Relaxed structures from a DFT study of an adlayer of SiF on Si-terminated PtSi(011) (axes b < a < c)

They can include metastable forms and reference structures, such as a clean host or a free molecule. Learned potentials proposed many of the starting structures, and made any amorphous part.

A slab (F16Pt48Si64), relaxed in rev-vdW-DF2 with the first 48 atoms held:
128
Lattice="13.2958 0 0 -5.9615 11.8844 0 0 0 25" pbc="T T F"
Si 6.135 1.099 6
Si 12.101 1.52 6
Si 1.321 4.07 6
Si 7.286 4.491 6
Si -3.494 7.041 6
Si 2.472 7.462 6
Si 4.988 10.012 6
Si -2.342 10.433 6
Pt 3.877 0.831 6.859
Pt 8.06 2.352 6.859
Pt -0.938 3.802 6.859
Pt 3.245 5.323 6.859
Pt 7.544 6.773 6.859
Pt -1.569 8.294 6.859
Pt 2.729 9.744 6.859
Pt 6.912 11.265 6.859
Pt 10.164 0.376 7.21
Pt 1.167 1.826 7.21
Pt 5.35 3.347 7.21
Pt 9.648 4.797 7.21
Pt 0.535 6.318 7.21
Pt 4.834 7.768 7.21
Pt -4.279 9.289 7.21
Pt 0.019 10.739 7.21
Si 7.906 0.108 8.069
Si 10.422 2.658 8.069
Si 3.091 3.079 8.069
Si 5.607 5.629 8.069
Si -1.723 6.051 8.069
Si 0.793 8.601 8.069
Si 6.758 9.022 8.069
Si -4.021 11.572 8.069
Si 4.608 0.151 9.099
Si 7.124 2.701 9.099
Si -0.206 3.122 9.099
Si 2.31 5.672 9.099
Si 8.275 6.093 9.099
Si -2.505 8.643 9.099
Si 3.461 9.065 9.099
Si 5.977 11.615 9.099
Pt 0.567 0.984 9.958
Pt 4.866 2.433 9.958
Pt 9.049 3.955 9.958
Pt 0.051 5.405 9.958
Pt 4.234 6.926 9.958
Pt 8.533 8.376 9.958
Pt -0.58 9.897 9.958
Pt 3.719 11.347 9.958
Pt 11.158 1.949 10.214
Pt 6.344 4.92 10.215
Pt 1.53 7.891 10.215
Pt -3.285 10.862 10.215
Pt 6.935 0.46 10.316
Pt 2.121 3.431 10.316
Pt -2.693 6.402 10.317
Pt 5.788 9.373 10.316
Si 2.868 1.283 11.032
Si -1.947 4.254 11.031
Si 6.535 7.226 11.031
Si 1.72 10.197 11.031
Si 8.908 1.659 11.202
Si 4.093 4.63 11.202
Si -0.721 7.601 11.202
Si 7.761 10.572 11.202
Si -0.34 1.157 12.279
Si 5.665 1.539 12.276
Si 8.142 4.128 12.279
Si 0.852 4.509 12.276
Si 3.328 7.099 12.279
Si 9.332 7.481 12.277
Si -1.487 10.071 12.278
Si 4.518 10.452 12.277
Pt 10.573 0.895 12.876
Pt 5.759 3.866 12.876
Pt 0.944 6.837 12.876
Pt -3.87 9.809 12.876
Pt 3.646 0.373 13.028
Pt -1.169 3.344 13.026
Pt 7.312 6.315 13.027
Pt 2.498 9.285 13.027
Pt 1.524 2.365 13.511
Pt 10.005 5.337 13.509
Pt 5.191 8.307 13.511
Pt 0.377 11.278 13.51
Pt 7.94 1.999 13.593
Pt 3.126 4.971 13.595
Pt -1.688 7.942 13.594
Pt 6.793 10.913 13.594
Si 3.885 2.683 14.112
Si -0.929 5.654 14.111
Si 7.552 8.626 14.111
Si 2.738 11.596 14.111
Si 10.058 2.953 14.34
Si 5.243 5.924 14.341
Si 0.429 8.895 14.341
Si -4.386 11.866 14.341
Si 0.441 2.687 15.618
Si 8.924 5.658 15.617
Si 4.109 8.63 15.618
Si -0.705 11.6 15.618
Si 7.146 2.762 15.704
Si 2.33 5.732 15.705
Si -2.484 8.704 15.704
Si 5.997 11.675 15.706
Si 11.452 2.111 16.048
Si 6.64 5.082 16.048
Si 1.825 8.053 16.048
Si -2.99 11.025 16.048
Si 4.963 1.991 16.079
Si 0.146 4.963 16.078
Si 8.629 7.934 16.078
Si 3.814 10.905 16.079
F 1.308 2.032 16.831
F 9.792 5.002 16.828
F 4.977 7.975 16.831
F 0.165 10.945 16.83
F 8.063 2.32 16.971
F 3.244 5.29 16.974
F -1.57 8.261 16.973
F 6.911 11.232 16.974
F 4.314 2.378 17.494
F -0.505 5.349 17.494
F 7.979 8.32 17.494
F 3.163 11.291 17.494
F 11.177 2.358 17.615
F 6.365 5.328 17.615
F 1.55 8.3 17.615
F -3.266 11.269 17.615

A slab (F16Pt48Si64), relaxed in rev-vdW-DF2 with the first 48 atoms held:
128
Lattice="13.2958 0 0 -5.9615 11.8844 0 0 0 25" pbc="T T F"
Si 6.135 1.099 6
Si 12.101 1.52 6
Si 1.321 4.07 6
Si 7.286 4.491 6
Si -3.494 7.041 6
Si 2.472 7.462 6
Si 4.988 10.012 6
Si -2.342 10.433 6
Pt 3.877 0.831 6.859
Pt 8.06 2.352 6.859
Pt -0.938 3.802 6.859
Pt 3.245 5.323 6.859
Pt 7.544 6.773 6.859
Pt -1.569 8.294 6.859
Pt 2.729 9.744 6.859
Pt 6.912 11.265 6.859
Pt 10.164 0.376 7.21
Pt 1.167 1.826 7.21
Pt 5.35 3.347 7.21
Pt 9.648 4.797 7.21
Pt 0.535 6.318 7.21
Pt 4.834 7.768 7.21
Pt -4.279 9.289 7.21
Pt 0.019 10.739 7.21
Si 7.906 0.108 8.069
Si 10.422 2.658 8.069
Si 3.091 3.079 8.069
Si 5.607 5.629 8.069
Si -1.723 6.051 8.069
Si 0.793 8.601 8.069
Si 6.758 9.022 8.069
Si -4.021 11.572 8.069
Si 4.608 0.151 9.099
Si 7.124 2.701 9.099
Si -0.206 3.122 9.099
Si 2.31 5.672 9.099
Si 8.275 6.093 9.099
Si -2.505 8.643 9.099
Si 3.461 9.065 9.099
Si 5.977 11.615 9.099
Pt 0.567 0.984 9.958
Pt 4.866 2.433 9.958
Pt 9.049 3.955 9.958
Pt 0.051 5.405 9.958
Pt 4.234 6.926 9.958
Pt 8.533 8.376 9.958
Pt -0.58 9.897 9.958
Pt 3.719 11.347 9.958
Pt 6.947 0.452 10.265
Pt 2.139 3.431 10.277
Pt 6.349 4.933 10.3
Pt -2.686 6.41 10.293
Pt 1.515 7.896 10.303
Pt 5.823 9.381 10.265
Pt -3.27 10.865 10.306
Pt 11.158 1.951 10.36
Si 2.879 1.284 11.124
Si 8.887 1.691 11.117
Si -1.958 4.281 11.138
Si 4.09 4.653 11.133
Si 6.617 7.219 11.133
Si 1.726 10.197 11.141
Si -0.73 7.618 11.162
Si 7.793 10.548 11.175
Si 5.516 1.67 12.199
Si 0.699 4.6 12.2
Si 3.155 7.143 12.238
Si 4.384 10.53 12.165
Si -0.366 1.153 12.279
Si 8.064 4.236 12.256
Si 9.18 7.63 12.317
Si -1.522 10.141 12.271
Pt 5.178 8.325 12.833
Pt 1.599 2.441 13.025
Pt 5.655 3.968 13.043
Pt 0.435 11.388 13.03
Pt 10.065 5.458 13.076
Pt 0.869 6.878 13.092
Pt -3.822 9.928 13.095
Pt 10.588 0.862 13.205
Pt 3.668 0.448 13.338
Pt 7.768 2.028 13.279
Pt -1.174 3.316 13.272
Pt 2.943 4.936 13.338
Pt 7.279 6.373 13.414
Pt -1.731 7.944 13.406
Pt 2.487 9.356 13.357
Pt 6.76 10.769 13.406
Si 9.849 3.11 14.127
Si 1.389 0.215 14.209
Si 3.885 2.756 14.242
Si -0.987 5.674 14.246
Si 4.929 6.144 14.159
Si 2.632 11.727 14.222
Si 0.26 9.145 14.298
Si 6.644 8.49 14.753
Si 5.136 11.208 15.141
Si -4.536 9.13 15.257
Si 6.588 1.956 15.443
Si -0.062 3.232 15.421
Si 4.773 0.289 15.494
Si 1.775 4.844 15.48
Si 8.098 5.727 15.502
Si 3.606 9.325 15.503
Si -2.641 7.846 15.648
Si 4.932 7.525 16.039
Si 1.189 1.419 16.206
Si 9.584 4.099 16.202
F 6.489 3.326 16.343
Si 0.131 10.4 16.307
Si 7.799 0.167 16.412
F 11.504 0.185 16.442
Si 2.963 3.005 16.406
Si -2.025 5.731 16.405
F 1.706 6.2 16.38
F -4.548 10.221 16.463
F -1.993 8.903 16.723
F 3.864 0.619 16.841
F -1.035 3.467 16.753
F 7.573 6.452 16.86
F 2.747 9.58 16.878
F 9.239 3.261 17.531
F 0.755 0.783 17.615
F 4.929 7.039 17.568
F 8.738 0.272 17.708
F 3.803 3.145 17.767
F -1.304 5.86 17.836
F 0.024 9.848 17.814

A slab (F17Pt48Si65), relaxed in rev-vdW-DF2 with the first 48 atoms held:
130
Lattice="13.2958 0 0 -5.9615 11.8844 0 0 0 25" pbc="T T F"
Si 6.135 1.099 6
Si 12.101 1.52 6
Si 1.321 4.07 6
Si 7.286 4.491 6
Si -3.494 7.041 6
Si 2.472 7.462 6
Si 4.988 10.012 6
Si -2.342 10.433 6
Pt 3.877 0.831 6.859
Pt 8.06 2.352 6.859
Pt -0.938 3.802 6.859
Pt 3.245 5.323 6.859
Pt 7.544 6.773 6.859
Pt -1.569 8.294 6.859
Pt 2.729 9.744 6.859
Pt 6.912 11.265 6.859
Pt 10.164 0.376 7.21
Pt 1.167 1.826 7.21
Pt 5.35 3.347 7.21
Pt 9.648 4.797 7.21
Pt 0.535 6.318 7.21
Pt 4.834 7.768 7.21
Pt -4.279 9.289 7.21
Pt 0.019 10.739 7.21
Si 7.906 0.108 8.069
Si 10.422 2.658 8.069
Si 3.091 3.079 8.069
Si 5.607 5.629 8.069
Si -1.723 6.051 8.069
Si 0.793 8.601 8.069
Si 6.758 9.022 8.069
Si -4.021 11.572 8.069
Si 4.608 0.151 9.099
Si 7.124 2.701 9.099
Si -0.206 3.122 9.099
Si 2.31 5.672 9.099
Si 8.275 6.093 9.099
Si -2.505 8.643 9.099
Si 3.461 9.065 9.099
Si 5.977 11.615 9.099
Pt 0.567 0.984 9.958
Pt 4.866 2.433 9.958
Pt 9.049 3.955 9.958
Pt 0.051 5.405 9.958
Pt 4.234 6.926 9.958
Pt 8.533 8.376 9.958
Pt -0.58 9.897 9.958
Pt 3.719 11.347 9.958
Pt 2.125 3.454 10.243
Pt 5.789 9.365 10.218
Pt 6.946 0.442 10.254
Pt 11.173 1.943 10.303
Pt 6.323 4.913 10.326
Pt -2.678 6.386 10.295
Pt 1.543 7.92 10.28
Pt -3.255 10.876 10.352
Si 8.928 1.653 11.023
Si 7.77 10.569 10.98
Si 2.895 1.327 11.111
Si 6.541 7.215 11.118
Si -0.731 7.61 11.102
Si -1.965 4.242 11.192
Si 1.746 10.2 11.172
Si 4.097 4.606 11.253
Si -0.542 1.266 12.237
Si 5.575 1.72 12.224
Si 0.646 4.619 12.243
Si 3.192 7.166 12.242
Si 9.2 7.606 12.226
Si -1.569 10.115 12.24
Si 8.019 4.176 12.268
Si 4.287 10.567 12.311
Pt 1.511 2.451 12.885
Pt 0.837 6.918 12.932
Pt 5.164 8.372 12.904
Pt 6.674 10.838 13.013
Pt 0.393 11.342 12.985
Pt 7.897 1.837 13.098
Pt 9.977 5.332 13.1
Pt 3.669 0.418 13.198
Pt -3.85 9.927 13.237
Pt -1.854 7.802 13.309
Pt 7.338 6.497 13.352
Pt -1.227 3.378 13.457
Pt 5.877 3.986 13.534
Pt 3.011 4.992 13.471
Pt 2.388 9.313 13.489
Pt 10.598 0.783 13.579
Si 1.297 0.238 14.01
Si 9.752 3.049 14.227
Si -0.976 5.744 14.228
Si 7.407 8.789 14.187
Si 0.062 9.188 14.175
Si 5.011 6.259 14.257
Si 2.553 11.61 14.369
Si 4.991 1.939 14.682
Si 2.963 2.975 14.741
Si -3.164 9.563 15.486
Si 2.146 5.85 15.589
Si -3.032 7.215 15.588
Si 2.573 8.183 15.621
Si 5.566 11.605 15.604
Si 6.923 4.155 15.7
Si 8.146 6.211 15.663
Si -0.65 2.974 15.786
Si 0.244 0.835 16.044
Si 6.235 9.412 16.139
Si -0.959 10.149 16.099
F 2.292 2.743 16.202
Si 4.759 7.608 16.215
Si 8.662 2.747 16.322
Si 0.056 5.139 16.282
Si 5.668 0.525 16.435
Si 8.009 0.484 16.544
F -4.137 10.268 16.582
F 11.348 2.862 16.79
F 3.103 5.282 16.796
F 1.859 8.977 16.849
F 10.563 0.137 16.874
F 5.795 4.331 16.85
F -2.215 6.834 16.937
F 7.495 6.983 16.956
F 0.909 0.658 17.493
F -0.758 9.407 17.52
F 6.813 9.568 17.637
F 9.069 3.448 17.721
F 4.81 7.066 17.727
F 4.979 1.069 17.794
F -0.133 5.608 17.806
F 2.339 11.632 17.943

A slab (F17Pt48Si65), relaxed in rev-vdW-DF2 with the first 48 atoms held:
130
Lattice="13.2958 0 0 -5.9615 11.8844 0 0 0 25" pbc="T T F"
Si 6.135 1.099 6
Si 12.101 1.52 6
Si 1.321 4.07 6
Si 7.286 4.491 6
Si -3.494 7.041 6
Si 2.472 7.462 6
Si 4.988 10.012 6
Si -2.342 10.433 6
Pt 3.877 0.831 6.859
Pt 8.06 2.352 6.859
Pt -0.938 3.802 6.859
Pt 3.245 5.323 6.859
Pt 7.544 6.773 6.859
Pt -1.569 8.294 6.859
Pt 2.729 9.744 6.859
Pt 6.912 11.265 6.859
Pt 10.164 0.376 7.21
Pt 1.167 1.826 7.21
Pt 5.35 3.347 7.21
Pt 9.648 4.797 7.21
Pt 0.535 6.318 7.21
Pt 4.834 7.768 7.21
Pt -4.279 9.289 7.21
Pt 0.019 10.739 7.21
Si 7.906 0.108 8.069
Si 10.422 2.658 8.069
Si 3.091 3.079 8.069
Si 5.607 5.629 8.069
Si -1.723 6.051 8.069
Si 0.793 8.601 8.069
Si 6.758 9.022 8.069
Si -4.021 11.572 8.069
Si 4.608 0.151 9.099
Si 7.124 2.701 9.099
Si -0.206 3.122 9.099
Si 2.31 5.672 9.099
Si 8.275 6.093 9.099
Si -2.505 8.643 9.099
Si 3.461 9.065 9.099
Si 5.977 11.615 9.099
Pt 0.567 0.984 9.958
Pt 4.866 2.433 9.958
Pt 9.049 3.955 9.958
Pt 0.051 5.405 9.958
Pt 4.234 6.926 9.958
Pt 8.533 8.376 9.958
Pt -0.58 9.897 9.958
Pt 3.719 11.347 9.958
Pt 6.964 0.445 10.248
Pt 2.118 3.463 10.25
Pt 11.192 1.956 10.273
Pt 6.315 4.914 10.33
Pt -2.674 6.383 10.271
Pt 1.557 7.897 10.274
Pt 5.792 9.375 10.261
Pt -3.3 10.884 10.377
Si 8.941 1.654 11.046
Si -0.695 7.589 11.045
Si 2.884 1.336 11.113
Si 6.534 7.219 11.126
Si 7.726 10.595 11.124
Si -1.938 4.247 11.17
Si 4.088 4.607 11.248
Si 1.767 10.183 11.163
Si 5.533 1.694 12.202
Si 7.977 4.204 12.229
Si 9.175 7.631 12.207
Si -1.567 10.117 12.205
Si -0.49 1.244 12.284
Si 0.63 4.631 12.28
Si 3.214 7.159 12.254
Si 4.338 10.517 12.308
Pt 1.526 2.456 12.905
Pt 10.471 0.949 12.981
Pt 9.969 5.351 13.001
Pt 0.854 6.918 12.985
Pt 5.214 8.344 12.976
Pt 0.421 11.321 12.951
Pt 7.808 1.89 13.101
Pt -1.835 7.838 13.107
Pt 3.677 0.369 13.171
Pt 7.351 6.481 13.343
Pt -3.864 9.892 13.293
Pt 6.647 10.896 13.322
Pt -1.233 3.391 13.446
Pt 5.841 3.955 13.518
Pt 3.01 4.986 13.476
Pt 2.465 9.3 13.478
Si 1.404 0.252 14.114
Si 9.755 3.105 14.126
Si 0.116 9.137 14.086
Si 2.621 11.647 14.205
Si 5.029 6.205 14.296
Si 7.458 8.741 14.277
Si -1.228 5.849 14.396
Si 4.993 1.845 14.691
Si 3.006 2.976 14.749
Si -3.07 9.339 15.486
Si 2.128 5.877 15.581
Si 8.242 6.014 15.593
Si 2.675 8.206 15.627
Si -0.639 2.839 15.737
Si 6.931 4.015 15.656
Si 6.157 11.153 15.723
Si -2.905 6.963 15.901
Si -0.883 10.022 16.048
Si 0.486 0.807 16.189
Si 8.743 2.699 16.235
F 2.341 2.796 16.223
Si 0.049 5.038 16.243
F 4.713 11.714 16.243
Si 4.824 7.514 16.301
Si 5.779 0.406 16.394
Si 8.142 0.436 16.411
Si 6.599 9.029 16.475
F -4.008 10.055 16.628
F 11.374 2.635 16.75
F 5.846 4.193 16.848
F 3.06 5.281 16.798
F 1.966 9.036 16.832
F 7.528 6.71 16.92
F -0.631 9.246 17.445
F -2.551 6.846 17.474
F 1.232 0.761 17.609
F 9.136 3.439 17.62
F 5.166 0.911 17.803
F -0.218 5.51 17.756
F 4.774 6.918 17.796
F 2.634 11.592 17.771
F 7.184 9.018 17.968

A slab (F17Pt48Si65), relaxed in rev-vdW-DF2 with the first 48 atoms held:
130
Lattice="13.2958 0 0 -5.9615 11.8844 0 0 0 25" pbc="T T F"
Si 6.135 1.099 6
Si 12.101 1.52 6
Si 1.321 4.07 6
Si 7.286 4.491 6
Si -3.494 7.041 6
Si 2.472 7.462 6
Si 4.988 10.012 6
Si -2.342 10.433 6
Pt 3.877 0.831 6.859
Pt 8.06 2.352 6.859
Pt -0.938 3.802 6.859
Pt 3.245 5.323 6.859
Pt 7.544 6.773 6.859
Pt -1.569 8.294 6.859
Pt 2.729 9.744 6.859
Pt 6.912 11.265 6.859
Pt 10.164 0.376 7.21
Pt 1.167 1.826 7.21
Pt 5.35 3.347 7.21
Pt 9.648 4.797 7.21
Pt 0.535 6.318 7.21
Pt 4.834 7.768 7.21
Pt -4.279 9.289 7.21
Pt 0.019 10.739 7.21
Si 7.906 0.108 8.069
Si 10.422 2.658 8.069
Si 3.091 3.079 8.069
Si 5.607 5.629 8.069
Si -1.723 6.051 8.069
Si 0.793 8.601 8.069
Si 6.758 9.022 8.069
Si -4.021 11.572 8.069
Si 4.608 0.151 9.099
Si 7.124 2.701 9.099
Si -0.206 3.122 9.099
Si 2.31 5.672 9.099
Si 8.275 6.093 9.099
Si -2.505 8.643 9.099
Si 3.461 9.065 9.099
Si 5.977 11.615 9.099
Pt 0.567 0.984 9.958
Pt 4.866 2.433 9.958
Pt 9.049 3.955 9.958
Pt 0.051 5.405 9.958
Pt 4.234 6.926 9.958
Pt 8.533 8.376 9.958
Pt -0.58 9.897 9.958
Pt 3.719 11.347 9.958
Pt 2.105 3.454 10.231
Pt 5.785 9.393 10.243
Pt 6.948 0.439 10.346
Pt 6.344 4.922 10.347
Pt -2.673 6.365 10.332
Pt 1.558 7.918 10.274
Pt -3.297 10.859 10.327
Pt 11.182 1.946 10.358
Si 2.86 1.307 11.009
Si 8.937 1.658 11.066
Si 4.087 4.638 11.098
Si 6.524 7.247 11.053
Si -0.706 7.605 11.062
Si 7.742 10.584 11.102
Si -1.932 4.235 11.237
Si 1.762 10.192 11.177
Si 0.671 4.627 12.214
Si 3.228 7.168 12.228
Si 9.233 7.628 12.196
Si -1.536 10.175 12.231
Si -0.456 1.196 12.253
Si 5.52 1.774 12.259
Si 8.122 4.204 12.268
Si 4.335 10.597 12.353
Pt 1.498 2.451 12.89
Pt 0.876 6.91 12.935
Pt 5.194 8.355 12.945
Pt 3.575 0.464 13.083
Pt 7.845 1.934 13.141
Pt 7.314 6.389 13.113
Pt -1.768 7.909 13.211
Pt -3.834 9.885 13.246
Pt 0.34 11.475 13.222
Pt 10.657 1.083 13.335
Pt 2.991 4.934 13.277
Pt 10.033 5.496 13.264
Pt 6.661 10.762 13.299
Pt 5.825 3.995 13.362
Pt 2.395 9.276 13.451
Pt -1.123 3.54 13.589
Si 1.355 0.207 14.092
Si 3.671 2.768 14.075
Si 4.991 6.17 14.143
Si 7.494 8.594 14.131
Si 9.751 3.222 14.227
Si 0.115 9.216 14.201
Si 2.704 11.65 14.217
Si -0.876 5.838 14.277
Si -3.24 9.057 15.435
Si 5.793 0.436 15.458
Si 11.788 1.064 15.512
Si 2.031 5.469 15.47
Si 9.81 6.651 15.452
Si 0.327 3.73 15.599
Si 2.53 7.914 15.563
Si 6.43 3.899 15.746
Si 5.83 10.639 15.704
Si 0.787 1.455 15.972
F 4.233 10.318 15.978
Si 4.686 2.422 16.105
Si 8.499 2.9 16.196
Si 4.721 7.278 16.206
Si -1.008 8.922 16.235
F -1.302 11.368 16.197
Si 7.993 0.546 16.314
F 8.623 5.976 16.326
Si 6.694 8.582 16.346
Si -1.324 6.63 16.439
F -4.101 9.954 16.512
F 10.867 1.666 16.723
F 3.007 4.855 16.655
F 6.258 5.183 16.735
F 1.854 8.669 16.838
F -0.643 3.898 16.906
F 1.089 0.912 17.457
F 3.908 2.124 17.482
F 9.05 3.449 17.609
F 4.49 6.778 17.724
F 7.473 8.237 17.701
F -0.621 9.467 17.698
F 2.479 11.809 17.727
F -0.948 6.176 17.93

A slab (F17Pt48Si65), relaxed in rev-vdW-DF2 with the first 48 atoms held:
130
Lattice="13.2958 0 0 -5.9615 11.8844 0 0 0 25" pbc="T T F"
Si 6.135 1.099 6
Si 12.101 1.52 6
Si 1.321 4.07 6
Si 7.286 4.491 6
Si -3.494 7.041 6
Si 2.472 7.462 6
Si 4.988 10.012 6
Si -2.342 10.433 6
Pt 3.877 0.831 6.859
Pt 8.06 2.352 6.859
Pt -0.938 3.802 6.859
Pt 3.245 5.323 6.859
Pt 7.544 6.773 6.859
Pt -1.569 8.294 6.859
Pt 2.729 9.744 6.859
Pt 6.912 11.265 6.859
Pt 10.164 0.376 7.21
Pt 1.167 1.826 7.21
Pt 5.35 3.347 7.21
Pt 9.648 4.797 7.21
Pt 0.535 6.318 7.21
Pt 4.834 7.768 7.21
Pt -4.279 9.289 7.21
Pt 0.019 10.739 7.21
Si 7.906 0.108 8.069
Si 10.422 2.658 8.069
Si 3.091 3.079 8.069
Si 5.607 5.629 8.069
Si -1.723 6.051 8.069
Si 0.793 8.601 8.069
Si 6.758 9.022 8.069
Si -4.021 11.572 8.069
Si 4.608 0.151 9.099
Si 7.124 2.701 9.099
Si -0.206 3.122 9.099
Si 2.31 5.672 9.099
Si 8.275 6.093 9.099
Si -2.505 8.643 9.099
Si 3.461 9.065 9.099
Si 5.977 11.615 9.099
Pt 0.567 0.984 9.958
Pt 4.866 2.433 9.958
Pt 9.049 3.955 9.958
Pt 0.051 5.405 9.958
Pt 4.234 6.926 9.958
Pt 8.533 8.376 9.958
Pt -0.58 9.897 9.958
Pt 3.719 11.347 9.958
Pt 2.118 3.46 10.242
Pt 5.788 9.362 10.218
Pt 6.95 0.443 10.253
Pt 11.176 1.948 10.304
Pt 6.318 4.91 10.334
Pt -2.677 6.372 10.273
Pt 1.548 7.905 10.273
Pt -3.26 10.882 10.361
Si 8.931 1.654 11.027
Si -0.708 7.59 11.048
Si 7.767 10.569 10.982
Si 2.882 1.34 11.116
Si 6.536 7.211 11.127
Si -1.96 4.239 11.215
Si 1.747 10.195 11.167
Si 4.084 4.61 11.254
Si 5.561 1.711 12.225
Si 9.165 7.602 12.214
Si -1.578 10.137 12.217
Si -0.571 1.294 12.258
Si 7.987 4.165 12.265
Si 0.598 4.64 12.286
Si 3.173 7.172 12.251
Si 4.303 10.572 12.312
Pt 1.486 2.46 12.89
Pt 5.169 8.361 12.907
Pt 9.946 5.334 13.044
Pt 0.819 6.937 12.98
Pt 6.686 10.839 13.017
Pt 0.389 11.34 12.981
Pt 7.889 1.826 13.097
Pt -1.86 7.844 13.113
Pt 3.64 0.396 13.185
Pt -3.87 9.884 13.289
Pt 7.331 6.501 13.382
Pt -1.242 3.415 13.521
Pt 5.848 3.975 13.522
Pt 2.975 4.999 13.469
Pt 2.408 9.329 13.469
Pt 10.604 0.78 13.606
Si 1.298 0.223 14.021
Si 0.07 9.148 14.106
Si 9.732 3.049 14.231
Si 7.391 8.785 14.203
Si 4.992 6.246 14.26
Si -1.247 5.864 14.415
Si 2.554 11.61 14.373
Si 4.962 1.904 14.678
Si 2.952 2.982 14.737
Si -3.131 9.323 15.489
Si 2.109 5.892 15.57
Si 2.576 8.219 15.608
Si 5.558 11.603 15.627
Si 6.862 4.108 15.707
Si 8.121 6.139 15.679
Si -0.66 2.976 15.832
Si -2.964 6.952 15.909
Si 0.248 0.827 16.05
Si -0.96 10.039 16.057
F 2.283 2.768 16.203
Si 4.745 7.597 16.216
Si 6.223 9.402 16.157
Si 8.619 2.723 16.317
Si 0.037 5.153 16.294
Si 5.633 0.441 16.404
Si 7.98 0.458 16.548
F -4.097 10.007 16.609
F 11.342 2.854 16.835
F 3.054 5.311 16.784
F 1.882 9.034 16.833
F 10.558 0.128 16.9
F 5.724 4.262 16.852
F 7.44 6.95 16.936
F 0.972 0.576 17.459
F -2.599 6.828 17.48
F -0.701 9.286 17.465
F 9.027 3.431 17.713
F 4.776 7.058 17.73
F 6.789 9.558 17.658
F 4.915 0.95 17.761
F -0.192 5.689 17.79
F 2.317 11.623 17.953

A slab (F18Pt48Si66), relaxed in rev-vdW-DF2 with the first 48 atoms held:
132
Lattice="13.2958 0 0 -5.9615 11.8844 0 0 0 25" pbc="T T F"
Si 6.135 1.099 6
Si 12.101 1.52 6
Si 1.321 4.07 6
Si 7.286 4.491 6
Si -3.494 7.041 6
Si 2.472 7.462 6
Si 4.988 10.012 6
Si -2.342 10.433 6
Pt 3.877 0.831 6.859
Pt 8.06 2.352 6.859
Pt -0.938 3.802 6.859
Pt 3.245 5.323 6.859
Pt 7.544 6.773 6.859
Pt -1.569 8.294 6.859
Pt 2.729 9.744 6.859
Pt 6.912 11.265 6.859
Pt 10.164 0.376 7.21
Pt 1.167 1.826 7.21
Pt 5.35 3.347 7.21
Pt 9.648 4.797 7.21
Pt 0.535 6.318 7.21
Pt 4.834 7.768 7.21
Pt -4.279 9.289 7.21
Pt 0.019 10.739 7.21
Si 7.906 0.108 8.069
Si 10.422 2.658 8.069
Si 3.091 3.079 8.069
Si 5.607 5.629 8.069
Si -1.723 6.051 8.069
Si 0.793 8.601 8.069
Si 6.758 9.022 8.069
Si -4.021 11.572 8.069
Si 4.608 0.151 9.099
Si 7.124 2.701 9.099
Si -0.206 3.122 9.099
Si 2.31 5.672 9.099
Si 8.275 6.093 9.099
Si -2.505 8.643 9.099
Si 3.461 9.065 9.099
Si 5.977 11.615 9.099
Pt 0.567 0.984 9.958
Pt 4.866 2.433 9.958
Pt 9.049 3.955 9.958
Pt 0.051 5.405 9.958
Pt 4.234 6.926 9.958
Pt 8.533 8.376 9.958
Pt -0.58 9.897 9.958
Pt 3.719 11.347 9.958
Pt 2.089 3.444 10.214
Pt 5.766 9.378 10.239
Pt 6.351 4.926 10.348
Pt -2.663 6.361 10.339
Pt 1.553 7.912 10.329
Pt -3.316 10.864 10.326
Pt 6.963 0.428 10.363
Pt 11.195 1.975 10.379
Si 2.862 1.307 11.003
Si 4.078 4.637 11.034
Si 6.519 7.261 11.048
Si 8.944 1.664 11.061
Si -0.705 7.614 11.073
Si 7.71 10.593 11.133
Si 1.764 10.186 11.248
Si -1.882 4.247 11.288
Si -0.444 1.192 12.216
Si 8.105 4.21 12.234
Si 3.243 7.198 12.21
Si 9.222 7.643 12.176
Si -1.525 10.173 12.225
Si 5.536 1.756 12.253
Si 0.691 4.696 12.263
Si 4.394 10.635 12.301
Pt 1.471 2.458 12.888
Pt 5.175 8.411 13.022
Pt 3.578 0.447 13.07
Pt 7.848 1.943 13.146
Pt 7.293 6.381 13.086
Pt 3.051 4.874 13.212
Pt 10.021 5.511 13.214
Pt 0.978 7.032 13.158
Pt -1.782 7.9 13.214
Pt -3.841 9.9 13.205
Pt 10.642 1.11 13.285
Pt 0.361 11.471 13.272
Pt 5.843 3.98 13.389
Pt 6.69 10.831 13.382
Pt 2.432 9.441 13.635
Pt -1.138 3.598 13.742
Si 3.708 2.71 14.037
Si 1.374 0.226 14.111
Si 4.971 6.162 14.099
Si 7.507 8.572 14.114
Si 9.677 3.306 14.201
Si 0.031 9.248 14.232
Si 2.774 11.787 14.33
Si -0.862 5.908 14.372
Si 11.841 1.678 15.305
Si 9.728 6.693 15.377
Si 2.063 7.445 15.372
Si -3.299 9.107 15.409
Si 5.851 0.459 15.492
Si 2.274 5.114 15.47
Si 3.783 9.354 15.646
Si 0.406 3.697 15.695
Si 5.865 10.431 15.654
Si 6.368 3.929 15.784
Si 0.806 1.406 16.024
Si 4.672 2.399 16.101
Si 8.482 3.04 16.205
F 8.481 6.015 16.184
Si 4.786 7.212 16.205
Si -1.11 8.943 16.272
F -1.214 11.372 16.253
Si 8.016 0.713 16.417
Si 6.79 8.412 16.378
Si -1.51 6.66 16.495
F -4.196 10.017 16.451
F 10.933 2.032 16.608
F 3.214 4.587 16.704
F 1.299 7.874 16.745
F 6.138 5.19 16.811
F 5.84 11.54 16.862
F 3.049 9.824 17.024
F -0.37 4.002 17.094
F 3.876 2.02 17.45
F 1.011 0.843 17.509
F 9.058 3.649 17.583
F 4.226 6.803 17.66
F 7.67 8.152 17.693
F -0.685 9.458 17.736
F 8.411 0.316 17.922
F -1.279 6.182 18.004
